Relaxed surfaces of Gd2Mo3O12 (P-421m)

Miller indices refer to the conventional cell with roughly a = 7.4 Å, c = 10.7 Å. A slab's termination, or an adsorbate's site, needn't be the most stable one. Unless it was free, the lattice is the bulk crystal's, which may come from another functional.

A (201) slab with H added as an adsorbate (Gd12HMo18O72, net moment 1 μB), relaxed in r2SCAN with the first 31 atoms held:
103
Lattice="7.4368 0 0 0 22.5987 0 0 0 27.3723" pbc="T T F"
O 5.394 1.78 6.419
O 7.209 19.747 7.3
O 2.979 12.855 7.516
Gd 5.228 12.277 7.818
O 4.368 10.267 7.884
O 0.106 12.411 7.854
O 5.744 17.14 7.902
Mo 5.917 1.839 8.032
O 0.137 1.163 8.182
O 2.386 8.259 8.196
O 5.225 14.411 8.415
O 5.926 3.528 8.548
Mo 1.626 12.917 8.648
Gd 2.312 0.689 8.708
O 0.866 5.29 8.805
O 5.092 7.639 8.801
Mo 3.801 8.877 8.896
Mo 0.035 20.189 8.911
O 1.498 21.271 8.93
O 4.673 0.883 9.007
Mo 5.273 16.054 9.115
O 1.442 14.583 9.232
O 2.299 2.838 9.257
Gd 6.046 5.714 9.367
O 3.733 5.316 9.469
O 6.033 21.018 9.546
Mo 2.175 4.555 9.731
O 3.704 16.495 9.813
O 0.301 18.724 9.914
O 2.041 11.832 9.979
O 5.395 11.841 9.952
Gd 1.357 16.717 10.276
O 6.498 16.122 10.481
O 3.488 9.358 10.589
O 7.095 7.092 10.834
O 2.797 0.399 10.941
Gd 5.127 22.305 11.107
O 1.758 4.614 11.449
O 5.68 4.785 11.436
O 7.427 0.13 11.464
Mo 5.94 11.896 11.64
O 4.093 20.314 11.554
O 5.288 1.986 11.675
O 2.351 18.007 11.823
O 0.007 11.037 11.852
Gd 2.327 10.62 12.002
Mo 1.525 0.446 12.24
O 6.172 13.547 12.156
O 1.013 15.463 12.227
Mo 7.367 7.567 12.502
O 1.332 8.626 12.534
Mo 3.721 18.879 12.511
Mo 5.325 3.488 12.551
O 2.279 12.87 12.638
O 5.129 17.822 12.614
O 4.684 11.108 12.657
O 3.846 15.248 12.72
Gd 6.139 15.802 12.939
O 1.509 2.012 13.009
O 5.935 8.405 13.115
Mo 2.299 14.548 13.11
O 3.805 3.708 13.382
O 1.888 21.813 13.426
O 0.256 6.129 13.484
O 5.292 22.194 13.461
O 6.6 3.442 13.847
Gd 1.555 4.3 13.756
O 3.27 19.379 14.136
O 2.738 10.271 14.357
O 7.249 17.006 14.501
Gd 5.074 9.857 14.657
O 1.957 14.623 14.838
O 5.599 14.554 14.883
O 2.75 5.729 15.024
O 7.294 10.135 15.061
Mo 5.757 21.98 15.15
O 7.219 21.016 15.27
Gd 2.157 20.833 15.489
Mo 1.498 10.392 15.701
O 4.468 8.048 15.764
O 5.052 11.881 15.792
O 6.099 0.97 15.87
O 1.012 3.195 15.872
Gd 6.092 3.217 16.028
O 4.432 21.18 16.009
O 5.43 5.284 16.115
Mo 0.216 17.63 16.139
O 2.098 0.441 16.226
Mo 3.974 6.367 16.163
Mo 5.321 13.553 16.305
O 1.62 12.007 16.443
O 1.374 18.99 16.386
O 3.894 2.73 16.506
H 5.613 19.047 16.463
Mo 2.234 2.124 16.767
O 6.016 18.249 16.845
O 1.843 9.225 16.875
Gd 1.599 14.187 16.981
O 0.895 16.24 17.077
O 3.874 14.1 17.199
O 6.785 13.645 17.292
O 3.343 6.305 17.728
O 1.833 2.175 18.409

A (201) slab with H added as an adsorbate (Gd12HMo18O72, net moment 1 μB), relaxed in r2SCAN with the first 31 atoms held:
103
Lattice="7.4368 0 0 0 22.5987 0 0 0 27.3723" pbc="T T F"
O 5.394 1.78 6.419
O 7.209 19.747 7.3
O 2.979 12.855 7.516
Gd 5.228 12.277 7.818
O 4.368 10.267 7.884
O 0.106 12.411 7.854
O 5.744 17.14 7.902
Mo 5.917 1.839 8.032
O 0.137 1.163 8.182
O 2.386 8.259 8.196
O 5.225 14.411 8.415
O 5.926 3.528 8.548
Mo 1.626 12.917 8.648
Gd 2.312 0.689 8.708
O 0.866 5.29 8.805
O 5.092 7.639 8.801
Mo 3.801 8.877 8.896
Mo 0.035 20.189 8.911
O 1.498 21.271 8.93
O 4.673 0.883 9.007
Mo 5.273 16.054 9.115
O 1.442 14.583 9.232
O 2.299 2.838 9.257
Gd 6.046 5.714 9.367
O 3.733 5.316 9.469
O 6.033 21.018 9.546
Mo 2.175 4.555 9.731
O 3.704 16.495 9.813
O 0.301 18.724 9.914
O 2.041 11.832 9.979
O 5.395 11.841 9.952
Gd 1.364 16.729 10.288
O 6.488 16.149 10.496
O 3.479 9.368 10.587
O 7.264 7.093 10.763
O 2.741 0.351 10.943
Gd 5.098 22.373 11.11
O 7.356 0.427 11.421
O 5.564 5.036 11.439
O 1.824 4.568 11.474
O 4.995 2.108 11.568
Mo 5.919 12.006 11.639
O 4.083 20.357 11.612
O 2.374 18.018 11.802
Gd 2.377 10.685 11.971
O 0.056 11.302 11.966
O 5.947 13.685 12.111
Mo 1.469 0.486 12.236
O 1.036 15.423 12.223
O 2.632 13.001 12.329
Mo 5.229 3.611 12.429
Mo 0.015 7.56 12.439
O 1.34 8.717 12.53
O 4.722 11.098 12.616
Mo 3.675 18.937 12.573
O 5.116 17.915 12.756
Gd 6.133 15.906 12.946
O 5.977 8.359 13.012
O 1.675 1.988 13.109
Mo 2.31 14.511 13.126
O 3.781 15.44 13.122
O 1.599 21.754 13.36
O 5.181 22.332 13.425
O 0.394 6.17 13.477
O 6.632 3.479 13.575
O 3.941 3.857 13.718
Gd 1.556 4.215 13.836
O 3.087 19.455 14.14
O 2.868 10.292 14.344
O 0.055 16.927 14.455
Gd 5.279 9.86 14.552
O 1.773 14.07 14.762
O 5.809 14.625 14.908
O 0.054 10.019 15.082
Mo 5.473 22.157 15.164
O 2.348 5.966 15.366
H 1.572 6.546 15.354
O 6.902 21.16 15.413
Gd 1.817 20.886 15.485
Gd 5.452 3.421 15.604
O 5.297 11.911 15.58
Mo 1.704 10.08 15.707
O 5.769 1.174 15.832
O 0.544 3.286 15.806
O 4.713 8.269 15.898
O 4.031 21.471 15.92
O 1.57 0.462 16.199
O 4.912 5.47 16.205
Mo 5.516 13.529 16.241
Mo 0.364 17.323 16.179
O 3.339 2.788 16.286
O 1.17 18.913 16.347
O 2.095 8.552 16.45
Mo 3.767 6.84 16.498
Mo 1.714 2.168 16.698
O 1.875 11.489 16.776
Gd 1.765 13.849 16.941
O 1.354 15.999 16.926
O 6.308 17.357 16.98
O 4.024 13.95 17.118
O 6.956 13.529 17.274
O 3.521 6.821 18.158
O 1.435 2.28 18.362

A (201) slab with H added as an adsorbate (Gd12HMo18O72, net moment 1 μB), relaxed in r2SCAN with the first 31 atoms held:
103
Lattice="7.4368 0 0 0 22.5987 0 0 0 27.3723" pbc="T T F"
O 5.394 1.78 6.419
O 7.209 19.747 7.3
O 2.979 12.855 7.516
Gd 5.228 12.277 7.818
O 4.368 10.267 7.884
O 0.106 12.411 7.854
O 5.744 17.14 7.902
Mo 5.917 1.839 8.032
O 0.137 1.163 8.182
O 2.386 8.259 8.196
O 5.225 14.411 8.415
O 5.926 3.528 8.548
Mo 1.626 12.917 8.648
Gd 2.312 0.689 8.708
O 0.866 5.29 8.805
O 5.092 7.639 8.801
Mo 3.801 8.877 8.896
Mo 0.035 20.189 8.911
O 1.498 21.271 8.93
O 4.673 0.883 9.007
Mo 5.273 16.054 9.115
O 1.442 14.583 9.232
O 2.299 2.838 9.257
Gd 6.046 5.714 9.367
O 3.733 5.316 9.469
O 6.033 21.018 9.546
Mo 2.175 4.555 9.731
O 3.704 16.495 9.813
O 0.301 18.724 9.914
O 2.041 11.832 9.979
O 5.395 11.841 9.952
Gd 1.362 16.724 10.282
O 6.495 16.127 10.485
O 3.476 9.356 10.59
O 2.784 0.385 10.935
O 7.057 7.115 10.879
Gd 5.117 22.305 11.105
O 7.411 0.205 11.424
O 5.696 4.755 11.4
O 1.765 4.608 11.452
O 4.054 20.302 11.481
Mo 5.922 11.923 11.65
O 5.199 1.957 11.748
O 2.349 17.992 11.844
O 0.007 11.099 11.926
Gd 2.321 10.659 11.976
Mo 1.508 0.449 12.225
O 6.104 13.586 12.157
O 1.008 15.458 12.222
Mo 7.355 7.57 12.545
Mo 3.719 18.9 12.492
Mo 5.316 3.497 12.565
O 1.275 8.687 12.562
O 5.145 17.86 12.599
O 4.679 11.08 12.676
O 2.332 12.883 12.652
O 3.837 15.304 12.76
Gd 6.129 15.838 12.909
O 1.546 2.008 13.019
Mo 2.298 14.567 13.126
O 5.896 8.322 13.252
O 1.813 21.788 13.404
O 5.348 22.034 13.422
O 3.831 3.776 13.47
O 0.339 6.146 13.496
Gd 1.558 4.245 13.734
O 6.636 3.485 13.836
O 3.287 19.449 14.103
O 2.712 10.289 14.392
O 7.306 16.99 14.509
Gd 5.092 9.905 14.616
O 1.924 14.624 14.862
O 5.623 14.596 14.905
O 2.724 5.722 15.095
Mo 5.736 21.977 15.143
O 7.299 9.982 15.214
O 7.227 21.097 15.408
Gd 2.141 20.865 15.465
O 6.013 1.044 15.719
Mo 1.508 10.387 15.743
O 5.114 11.897 15.742
O 1.02 3.23 15.897
Gd 6.105 3.227 15.989
O 4.374 21.28 16.014
O 5.458 5.364 16.063
O 4.241 8.197 16.053
O 2.146 0.507 16.178
Mo 0.187 17.582 16.169
O 1.348 18.943 16.227
Mo 3.925 6.272 16.259
Mo 5.343 13.57 16.299
O 1.543 12.019 16.415
H 3.469 8.624 16.538
O 3.9 2.841 16.581
Mo 2.253 2.167 16.788
O 2.079 9.288 16.948
O 6.154 18.057 16.868
Gd 1.603 14.207 16.981
O 3.873 14.064 17.185
O 0.893 16.246 17.166
O 6.786 13.667 17.315
O 3.356 6.034 17.829
O 1.818 2.153 18.425

A (201) slab with H added as an adsorbate (Gd12HMo18O72, net moment 1 μB), relaxed in r2SCAN with the first 31 atoms held:
103
Lattice="7.4368 0 0 0 22.5987 0 0 0 27.3723" pbc="T T F"
O 5.394 1.78 6.419
O 7.209 19.747 7.3
O 2.979 12.855 7.516
Gd 5.228 12.277 7.818
O 4.368 10.267 7.884
O 0.106 12.411 7.854
O 5.744 17.14 7.902
Mo 5.917 1.839 8.032
O 0.137 1.163 8.182
O 2.386 8.259 8.196
O 5.225 14.411 8.415
O 5.926 3.528 8.548
Mo 1.626 12.917 8.648
Gd 2.312 0.689 8.708
O 0.866 5.29 8.805
O 5.092 7.639 8.801
Mo 3.801 8.877 8.896
Mo 0.035 20.189 8.911
O 1.498 21.271 8.93
O 4.673 0.883 9.007
Mo 5.273 16.054 9.115
O 1.442 14.583 9.232
O 2.299 2.838 9.257
Gd 6.046 5.714 9.367
O 3.733 5.316 9.469
O 6.033 21.018 9.546
Mo 2.175 4.555 9.731
O 3.704 16.495 9.813
O 0.301 18.724 9.914
O 2.041 11.832 9.979
O 5.395 11.841 9.952
Gd 1.359 16.727 10.274
O 6.494 16.129 10.488
O 3.485 9.365 10.588
O 7.132 7.11 10.807
O 2.79 0.399 10.947
Gd 5.123 22.324 11.111
O 7.416 0.185 11.423
O 1.756 4.617 11.448
O 5.67 4.824 11.428
Mo 5.928 11.934 11.641
O 4.092 20.317 11.561
O 5.256 2.013 11.66
O 2.367 18 11.812
O 0.016 11.119 11.886
Gd 2.337 10.634 11.99
O 6.103 13.596 12.144
Mo 1.504 0.46 12.234
O 1.023 15.464 12.239
Mo 5.301 3.518 12.534
Mo 7.387 7.581 12.477
O 1.346 8.654 12.537
O 2.378 12.913 12.536
Mo 3.714 18.893 12.526
O 4.681 11.117 12.644
O 5.141 17.852 12.666
O 3.827 15.323 12.869
Gd 6.143 15.845 12.95
O 1.505 2.018 13.022
O 5.954 8.43 13.074
Mo 2.295 14.544 13.131
O 3.788 3.748 13.379
O 1.808 21.805 13.414
O 5.288 22.223 13.439
O 0.262 6.156 13.473
O 6.569 3.491 13.833
Gd 1.534 4.296 13.775
O 3.21 19.409 14.123
O 2.77 10.282 14.385
O 7.364 16.943 14.53
Gd 5.126 9.864 14.622
O 1.881 14.438 14.849
O 5.66 14.574 14.903
O 7.346 10.228 15.041
O 2.705 5.715 15.06
Mo 5.68 22.02 15.152
O 7.127 21.041 15.324
Gd 2.044 20.845 15.483
Mo 1.538 10.313 15.727
O 4.602 8.096 15.773
O 5.086 11.898 15.751
O 6.041 1.012 15.855
O 0.913 3.218 15.884
Gd 5.978 3.255 16.005
O 4.282 21.316 15.967
O 1.927 0.436 16.232
Mo 3.91 6.466 16.151
Mo 0.232 17.479 16.217
O 5.301 5.294 16.265
Mo 5.381 13.547 16.301
O 1.283 18.924 16.312
O 3.779 2.695 16.447
O 1.733 11.827 16.638
Mo 2.12 2.118 16.76
O 1.789 8.988 16.776
O 6.178 17.81 16.949
Gd 1.669 14.066 17.007
O 1.032 16.144 17.136
O 3.937 14.072 17.21
O 6.852 13.584 17.284
O 3.055 6.685 17.807
H 2.415 7.421 17.779
O 1.769 2.195 18.414
